Relaxed structures: P6/mmm LaGa2(10-12) on Fm-3m LiH(100)

2 cells of LaGa2(10-12) on 9 of LiH(100), with [10-1-1] along [011]; the film is strained by −1.2% and −2.2% in the plane and +1.5% along its normal. The learned potential PET-MAD placed the film on the substrate, for up to three pairs of terminations. DFT then relaxed up to 6 Å on each side of the interface, with the rest of the substrate held and the rest of the film rigid, and the same atoms of each slab alone.

The interface (28 Ga, 81 H, 14 La and 81 Li atoms), relaxed in r2SCAN+rVV10:
204
Lattice="8.4661 0 0 0 8.4661 0 0 0 44.8" pbc="T T F"
H 1.411 1.412 7.224
H 4.234 1.412 7.224
H 7.056 1.412 7.224
H 1.411 4.234 7.224
H 4.234 4.234 7.224
H 7.056 4.234 7.224
H 1.411 7.056 7.224
H 4.234 7.056 7.224
H 7.056 7.056 7.224
Li 2.821 2.821 7.287
Li 5.643 2.821 7.287
Li 8.465 2.821 7.287
Li 2.821 5.643 7.287
Li 5.643 5.643 7.287
Li 8.465 5.643 7.287
Li 2.821 8.465 7.287
Li 5.643 8.465 7.287
Li 8.465 8.465 7.287
H 0.001 0.001 9.211
H 2.823 0.001 9.211
H 5.645 0.001 9.211
Li 1.409 1.412 9.207
Li 4.231 1.412 9.207
Li 7.053 1.412 9.207
H 0.001 2.823 9.211
H 2.823 2.823 9.211
H 5.645 2.823 9.211
Li 1.409 4.234 9.207
Li 4.231 4.234 9.207
Li 7.053 4.234 9.207
H 0.001 5.645 9.211
H 2.823 5.645 9.211
H 5.645 5.645 9.211
Li 1.409 7.056 9.207
Li 4.231 7.056 9.207
Li 7.053 7.056 9.207
Li 0 0 11.19
Li 2.822 0 11.19
Li 5.644 0 11.19
H 1.411 1.411 11.19
H 4.233 1.411 11.19
H 7.055 1.411 11.19
Li 0 2.822 11.19
Li 2.822 2.822 11.19
Li 5.644 2.822 11.19
H 1.411 4.233 11.19
H 4.233 4.233 11.19
H 7.055 4.233 11.19
Li 0 5.644 11.19
Li 2.822 5.644 11.19
Li 5.644 5.644 11.19
H 1.411 7.055 11.19
H 4.233 7.055 11.19
H 7.055 7.055 11.19
H 0 0 13.185
H 2.822 0 13.185
H 5.644 0 13.185
Li 1.411 1.411 13.185
Li 4.233 1.411 13.185
Li 7.055 1.411 13.185
H 0 2.822 13.185
H 2.822 2.822 13.185
H 5.644 2.822 13.185
Li 1.411 4.233 13.185
Li 4.233 4.233 13.185
Li 7.055 4.233 13.185
H 0 5.644 13.185
H 2.822 5.644 13.185
H 5.644 5.644 13.185
Li 1.411 7.055 13.185
Li 4.233 7.055 13.185
Li 7.055 7.055 13.185
Li 0 0 15.18
Li 2.822 0 15.18
Li 5.644 0 15.18
H 1.411 1.411 15.18
H 4.233 1.411 15.18
H 7.055 1.411 15.18
Li 0 2.822 15.18
Li 2.822 2.822 15.18
Li 5.644 2.822 15.18
H 1.411 4.233 15.18
H 4.233 4.233 15.18
H 7.055 4.233 15.18
Li 0 5.644 15.18
Li 2.822 5.644 15.18
Li 5.644 5.644 15.18
H 1.411 7.055 15.18
H 4.233 7.055 15.18
H 7.055 7.055 15.18
H 0 0 17.176
H 2.822 0 17.176
H 5.644 0 17.176
Li 1.411 1.411 17.176
Li 4.233 1.411 17.176
Li 7.055 1.411 17.176
H 0 2.822 17.176
H 2.822 2.822 17.176
H 5.644 2.822 17.176
Li 1.411 4.233 17.176
Li 4.233 4.233 17.176
Li 7.055 4.233 17.176
H 0 5.644 17.176
H 2.822 5.644 17.176
H 5.644 5.644 17.176
Li 1.411 7.055 17.176
Li 4.233 7.055 17.176
Li 7.055 7.055 17.176
H 4.244 1.404 19.121
Li 5.658 2.839 19.136
Li 0.026 0.001 19.207
H 1.398 1.409 19.161
H 7.06 1.408 19.192
Li 0.032 2.818 19.198
Li 2.774 2.827 19.164
H 1.412 4.237 19.178
H 7.057 4.237 19.192
H 4.234 4.252 19.178
Li 2.8 5.648 19.186
Li 5.649 5.649 19.182
Li 0.028 5.655 19.202
H 4.239 7.04 19.201
H 1.413 7.053 19.179
H 7.045 7.061 19.209
Li 5.653 8.447 19.152
Li 2.781 8.452 19.176
Li 4.158 1.416 20.948
H 2.864 0.012 21.122
Li 7.097 1.406 21.126
H 2.855 2.801 21.093
H 5.605 2.809 21.059
Li 4.153 4.204 21.111
H 8.463 5.653 21.144
H 5.595 0.034 21.178
Li 7.165 4.292 21.162
Li 7.135 7.041 21.242
Li 4.168 7.067 21.183
H 8.432 0.019 21.271
H 8.435 2.811 21.274
Li 1.427 4.226 21.32
H 2.868 5.634 21.296
H 5.631 5.619 21.29
Li 1.405 7.069 21.34
Li 1.489 1.395 21.384
Li 5.711 2.946 22.759
Li 5.607 0.023 22.963
H 1.438 4.236 23.213
Li 5.673 5.601 23.178
H 1.405 7.029 23.22
H 1.479 1.392 23.304
H 6.965 4.14 23.341
H 6.58 1.533 23.435
Li 0.091 2.839 23.416
Li 2.75 5.649 23.392
H 6.911 7.163 23.397
H 4.348 7.102 23.532
H 4.373 3.906 23.559
Li 0.08 8.455 23.591
Li 0.119 5.599 23.884
Li 2.615 2.882 24.036
Li 2.65 8.306 24.074
H 4.172 1.071 25.1
La 5.893 3.111 25.604
La 5.808 7.55 25.721
Ga 0.885 3.228 26.301
Ga 0.917 7.435 26.293
Ga 8.141 1.087 26.63
Ga 8.114 5.343 26.66
La 2.869 1.112 27.413
La 2.825 5.318 27.485
Ga 6.021 5.338 27.978
Ga 6.123 1.097 28.144
Ga 4.997 3.216 28.68
Ga 5.009 7.45 28.757
La 8.187 3.229 29.363
La 8.188 7.432 29.377
Ga 2.927 3.205 29.982
Ga 2.91 7.458 29.991
Ga 1.879 1.102 30.642
Ga 1.89 5.33 30.648
La 5.103 1.1 31.327
La 5.103 5.333 31.327
Ga 8.3 1.1 31.973
Ga 8.3 5.333 31.973
Ga 7.263 3.216 32.619
Ga 7.263 7.449 32.619
La 2.041 3.216 33.198
La 2.041 7.449 33.198
Ga 5.14 3.213 33.897
Ga 5.14 7.446 33.897
Ga 4.209 1.096 34.772
Ga 4.209 5.329 34.772
La 7.355 1.097 35.058
La 7.355 5.33 35.058
Ga 1.922 1.092 35.665
Ga 1.922 5.325 35.665
Ga 0.837 3.209 36.289
Ga 0.837 7.442 36.289
La 3.968 3.208 37.135
La 3.968 7.442 37.135
Ga 7.039 3.207 37.325
Ga 7.039 7.44 37.325
Ga 5.891 1.09 37.89
Ga 5.891 5.323 37.89

The strained slab of P6/mmm LaGa2(10-12) alone (28 Ga and 14 La atoms), relaxed in r2SCAN+rVV10:
42
Lattice="8.4661 0 0 0 8.4661 0 0 0 25.6" pbc="T T F"
La 5.997 3.232 6.676
La 5.996 7.465 6.676
Ga 0.913 3.231 7.251
Ga 0.914 7.465 7.252
Ga 8.101 1.115 7.502
Ga 8.101 5.348 7.5
La 2.822 1.115 8.397
La 2.821 5.348 8.396
Ga 6.035 1.115 8.963
Ga 6.031 5.348 8.956
Ga 4.983 3.231 9.67
Ga 4.983 7.464 9.67
La 8.147 3.232 10.338
La 8.147 7.464 10.338
Ga 2.856 3.231 10.874
Ga 2.856 7.464 10.873
Ga 1.871 1.114 11.594
Ga 1.872 5.348 11.596
La 5.072 1.115 12.257
La 5.072 5.348 12.257
Ga 8.268 1.115 12.903
Ga 8.268 5.348 12.903
Ga 7.231 3.232 13.549
Ga 7.231 7.465 13.549
La 2.01 3.232 14.128
La 2.01 7.465 14.128
Ga 5.109 3.228 14.827
Ga 5.109 7.461 14.827
Ga 4.178 1.111 15.702
Ga 4.178 5.344 15.702
La 7.324 1.112 15.987
La 7.324 5.345 15.987
Ga 1.891 1.107 16.595
Ga 1.891 5.34 16.595
Ga 0.806 3.225 17.219
Ga 0.806 7.458 17.219
La 3.936 3.224 18.064
La 3.936 7.457 18.064
Ga 7.008 3.222 18.255
Ga 7.008 7.455 18.255
Ga 5.859 1.105 18.82
Ga 5.859 5.338 18.82

The interface (28 Ga, 81 H, 14 La and 81 Li atoms), relaxed in r2SCAN+rVV10:
204
Lattice="8.4661 0 0 0 8.4661 0 0 0 43.2" pbc="T T F"
H 1.411 1.412 6.567
H 4.234 1.412 6.567
H 7.056 1.412 6.567
Li 2.821 2.821 6.63
Li 5.643 2.821 6.63
Li 8.465 2.821 6.63
H 1.411 4.234 6.567
H 4.234 4.234 6.567
H 7.056 4.234 6.567
Li 2.821 5.643 6.63
Li 5.643 5.643 6.63
Li 8.465 5.643 6.63
H 1.411 7.056 6.567
H 4.234 7.056 6.567
H 7.056 7.056 6.567
Li 2.821 8.465 6.63
Li 5.643 8.465 6.63
Li 8.465 8.465 6.63
H 0.001 0.001 8.554
H 2.823 0.001 8.554
H 5.645 0.001 8.554
Li 1.409 1.412 8.55
Li 4.231 1.412 8.55
Li 7.053 1.412 8.55
H 0.001 2.823 8.554
H 2.823 2.823 8.554
H 5.645 2.823 8.554
Li 1.409 4.234 8.55
Li 4.231 4.234 8.55
Li 7.053 4.234 8.55
H 0.001 5.645 8.554
H 2.823 5.645 8.554
H 5.645 5.645 8.554
Li 1.409 7.056 8.55
Li 4.231 7.056 8.55
Li 7.053 7.056 8.55
Li 0 0 10.532
Li 2.822 0 10.532
Li 5.644 0 10.532
H 1.411 1.411 10.532
H 4.233 1.411 10.532
H 7.055 1.411 10.532
Li 0 2.822 10.532
Li 2.822 2.822 10.532
Li 5.644 2.822 10.532
H 1.411 4.233 10.532
H 4.233 4.233 10.532
H 7.055 4.233 10.532
Li 0 5.644 10.532
Li 2.822 5.644 10.532
Li 5.644 5.644 10.532
H 1.411 7.055 10.532
H 4.233 7.055 10.532
H 7.055 7.055 10.532
H 0 0 12.528
H 2.822 0 12.528
H 5.644 0 12.528
Li 1.411 1.411 12.528
Li 4.233 1.411 12.528
Li 7.055 1.411 12.528
H 0 2.822 12.528
H 2.822 2.822 12.528
H 5.644 2.822 12.528
Li 1.411 4.233 12.528
Li 4.233 4.233 12.528
Li 7.055 4.233 12.528
H 0 5.644 12.528
H 2.822 5.644 12.528
H 5.644 5.644 12.528
Li 1.411 7.055 12.528
Li 4.233 7.055 12.528
Li 7.055 7.055 12.528
Li 0 0 14.523
Li 2.822 0 14.523
Li 5.644 0 14.523
H 1.411 1.411 14.523
H 4.233 1.411 14.523
H 7.055 1.411 14.523
Li 0 2.822 14.523
Li 2.822 2.822 14.523
Li 5.644 2.822 14.523
H 1.411 4.233 14.523
H 4.233 4.233 14.523
H 7.055 4.233 14.523
Li 0 5.644 14.523
Li 2.822 5.644 14.523
Li 5.644 5.644 14.523
H 1.411 7.055 14.523
H 4.233 7.055 14.523
H 7.055 7.055 14.523
H 0 0 16.519
H 2.822 0 16.519
H 5.644 0 16.519
Li 1.411 1.411 16.519
Li 4.233 1.411 16.519
Li 7.055 1.411 16.519
H 0 2.822 16.519
H 2.822 2.822 16.519
H 5.644 2.822 16.519
Li 1.411 4.233 16.519
Li 4.233 4.233 16.519
Li 7.055 4.233 16.519
H 0 5.644 16.519
H 2.822 5.644 16.519
H 5.644 5.644 16.519
Li 1.411 7.055 16.519
Li 4.233 7.055 16.519
Li 7.055 7.055 16.519
Li 2.819 0 18.505
Li 5.663 0 18.504
Li 8.462 0 18.522
H 1.424 1.413 18.5
H 4.239 1.41 18.519
H 7.048 1.411 18.508
Li 2.832 2.823 18.5
Li 5.658 2.829 18.521
Li 8.453 2.813 18.511
H 1.421 4.233 18.499
H 4.239 4.233 18.518
H 7.052 4.233 18.511
Li 2.832 5.644 18.5
Li 5.658 5.638 18.521
Li 8.453 5.653 18.511
H 1.424 7.053 18.5
H 4.239 7.056 18.518
H 7.048 7.055 18.508
H 8.459 0 20.449
Li 4.259 1.4 20.448
Li 1.389 4.234 20.394
Li 4.259 7.067 20.447
H 2.902 0.001 20.532
Li 1.401 1.414 20.495
Li 7.051 1.399 20.55
H 2.836 2.843 20.524
H 5.629 2.797 20.536
H 0.021 2.851 20.492
Li 4.265 4.233 20.543
H 0.02 5.616 20.491
H 2.836 5.624 20.523
H 5.628 5.67 20.536
Li 1.402 7.052 20.494
Li 7.052 7.068 20.549
H 5.604 0 20.583
Li 7.08 4.233 20.555
H 1.433 1.424 22.302
H 1.434 7.042 22.3
H 7.068 7.073 22.449
Li 0.036 -0.001 22.504
H 7.068 1.394 22.451
Li 2.831 2.808 22.455
H 4.242 4.234 22.481
H 7.067 4.234 22.462
Li 2.832 5.658 22.455
Li 2.763 0 22.578
Li 8.412 2.734 22.59
Li 5.719 2.853 22.593
Li 5.718 5.617 22.585
Li 8.412 5.733 22.588
Li 5.757 0.001 22.751
H 1.361 4.235 22.881
H 4.224 1.537 23.053
H 4.224 6.934 23.05
Ga 1.517 4.24 24.628
Ga 1.62 0.007 24.996
Ga 0.418 2.105 25.388
Ga 0.417 6.376 25.384
La 3.608 2.101 25.605
La 3.607 6.379 25.605
Ga 6.666 2.123 26.387
Ga 6.665 6.359 26.386
Ga 5.654 4.24 27.113
Ga 5.653 0.007 27.15
La 0.304 4.242 27.668
La 0.255 0.007 27.761
Ga 3.481 0.008 28.253
Ga 3.525 4.241 28.295
Ga 2.478 2.131 28.944
Ga 2.479 6.351 28.945
La 5.641 2.118 29.578
La 5.641 6.363 29.579
Ga 0.402 2.125 30.252
Ga 0.402 6.358 30.252
Ga 7.832 0.009 30.898
Ga 7.832 4.242 30.898
La 2.562 0.009 31.544
La 2.562 4.242 31.544
Ga 5.741 0.005 32.17
Ga 5.741 4.238 32.17
Ga 4.729 2.121 32.855
Ga 4.729 6.354 32.855
La 7.915 2.12 33.37
La 7.915 6.353 33.37
Ga 2.623 2.12 34.114
Ga 2.623 6.353 34.114
Ga 1.543 0.003 34.785
Ga 1.543 4.236 34.785
La 4.754 0.004 35.345
La 4.754 4.237 35.345
Ga 7.922 0.001 36.222
Ga 7.922 4.234 36.222
Ga 6.631 2.118 36.427
Ga 6.631 6.351 36.427
La 1.522 2.121 37.002
La 1.522 6.354 37.002

The strained slab of P6/mmm LaGa2(10-12) alone (28 Ga and 14 La atoms), relaxed in r2SCAN+rVV10:
42
Lattice="8.4661 0 0 0 8.4661 0 0 0 25.6" pbc="T T F"
Ga 1.729 0.009 6.615
Ga 1.729 4.242 6.615
Ga 0.563 2.126 7.195
Ga 0.563 6.359 7.194
La 3.663 2.126 7.446
La 3.663 6.359 7.446
Ga 6.783 2.126 8.272
Ga 6.783 6.359 8.271
Ga 5.709 0.009 8.943
Ga 5.709 4.242 8.942
La 0.329 0.009 9.527
La 0.329 4.243 9.527
Ga 3.505 0.009 9.994
Ga 3.505 4.243 9.994
Ga 2.56 2.126 10.819
Ga 2.56 6.359 10.82
La 5.679 2.127 11.394
La 5.679 6.359 11.394
Ga 0.436 2.127 12.057
Ga 0.436 6.36 12.057
Ga 7.865 0.011 12.703
Ga 7.865 4.244 12.703
La 2.596 0.011 13.349
La 2.596 4.244 13.349
Ga 5.775 0.007 13.976
Ga 5.775 4.24 13.976
Ga 4.763 2.123 14.661
Ga 4.763 6.356 14.661
La 7.949 2.122 15.176
La 7.949 6.355 15.176
Ga 2.657 2.122 15.92
Ga 2.657 6.355 15.92
Ga 1.577 0.005 16.59
Ga 1.577 4.238 16.59
La 4.788 0.006 17.151
La 4.788 4.239 17.151
Ga 7.956 0.003 18.028
Ga 7.956 4.237 18.028
Ga 6.665 2.12 18.233
Ga 6.665 6.353 18.233
La 1.556 2.123 18.807
La 1.556 6.356 18.807
